Relaxed point defects in SrCu2O2 (I41/amd)

Each is one defect in a periodic cell, named by the atoms that it adds and removes. Nearby atoms may have rearranged, and its site needn't be the most stable one. Unless it was free, the lattice is the bulk crystal's, which may come from another functional.

N in place of one O atom (Cu20NO19Sr10, charge +1), loosely relaxed in HSE06:
50
Lattice="0 0 9.7948 -8.1893 -2.7298 4.8974 2.7298 -8.1893 4.8974" pbc="T T T"
Sr 0.018 -1.379 1.231
Cu 1.366 -4.116 2.473
Sr -2.729 -1.365 3.681
O 0.031 -1.34 3.702
Cu -0.003 -5.434 4.917
Cu -5.442 -2.759 4.888
Cu 0.018 -2.705 4.937
Cu 0.012 -0.06 5.068
O -2.751 -6.827 6.132
O -5.475 -4.137 6.11
Sr -2.736 -4.104 6.115
O -2.705 -1.317 6.097
O 0.014 -4.077 6.163
Cu -1.298 -1.245 7.246
Cu 1.345 -6.832 7.33
Cu -4.112 -6.849 7.37
Cu -1.386 -6.799 7.37
O 0.015 -1.284 8.522
O -2.672 -9.563 8.575
O -5.467 -6.819 8.616
O 0.005 -6.784 8.579
Sr -5.437 -4.093 8.552
O -2.711 -4.074 8.56
Sr -0.013 -4.087 8.584
Cu -2.732 -8.187 9.799
Cu -2.755 -5.451 9.789
Cu -2.707 -2.712 9.797
O -5.457 -9.58 11.035
O -2.8 -6.816 11.033
Sr -0.064 -6.761 11.033
O -5.467 -4.059 10.982
O 0.004 -4.091 11.029
O -2.667 -1.344 11.029
Sr -5.453 -6.808 11.067
Cu -6.872 -3.977 12.134
Cu -4.064 -9.564 12.221
Cu -1.328 -9.529 12.245
Cu -4.12 -4.08 12.237
Cu -1.382 -4.076 12.244
O -2.713 -9.53 13.461
Sr -2.733 -6.81 13.491
O -0.039 -6.798 13.475
O -2.754 -4.087 13.471
O -5.474 -6.981 13.565
Cu -5.472 -8.721 14.251
Cu 0.016 -8.166 14.697
Cu -5.472 -5.559 14.733
N -5.462 -9.516 15.914
Sr -2.667 -9.485 15.919
Sr -5.453 -9.514 18.41

N in place of one O atom (Cu20NO19Sr10, atomic moments summing to 0.8 μB), loosely relaxed in HSE06:
50
Lattice="0 0 9.7948 -8.1893 -2.7298 4.8974 2.7298 -8.1893 4.8974" pbc="T T T"
Sr 0.004 -1.372 1.232
Sr -2.72 -1.365 3.676
O 0.014 -1.377 3.666
Cu -0.007 -5.468 4.899
Cu -5.448 -2.723 4.899
Cu 0.004 -2.745 4.896
O -2.739 -6.834 6.101
O -5.468 -4.088 6.134
Sr -2.732 -4.096 6.12
O -0.004 -4.104 6.136
O -2.72 -1.38 6.1
Cu -4.107 -6.838 7.336
Cu -1.382 -6.819 7.345
Cu -4.077 -1.37 7.342
Cu -1.353 -1.351 7.335
Cu 1.354 -6.823 7.353
O -2.692 -9.552 8.556
O -5.461 -6.817 8.588
O -0.019 -6.81 8.58
Sr -5.445 -4.11 8.565
O -2.72 -4.096 8.555
Sr -0.005 -4.078 8.569
O 0.002 -1.347 8.588
Cu -2.726 -8.188 9.792
Cu -2.736 -5.462 9.788
Cu -2.72 -2.73 9.789
O -5.457 -9.569 11.029
Sr -5.465 -6.821 11.026
O -2.755 -6.823 11.03
Sr -0.027 -6.822 11.014
O -5.457 -4.11 11.004
O -0.003 -4.107 11.004
O -2.719 -1.367 11.029
Cu -6.824 -4.084 12.242
Cu -4.097 -4.099 12.246
Cu -1.366 -4.091 12.24
Cu 1.363 -4.104 12.243
Cu -4.083 -9.557 12.255
O -2.705 -9.54 13.479
O -5.456 -6.816 13.459
Sr -2.724 -6.824 13.469
O -0.017 -6.828 13.453
O -2.729 -4.081 13.478
Cu -5.448 -10.909 14.683
Cu -5.465 -8.202 14.683
Cu 0 -8.191 14.69
Cu -5.46 -5.448 14.689
N -5.464 -9.554 15.868
Sr -2.706 -9.556 15.912
Sr -5.454 -9.553 18.387
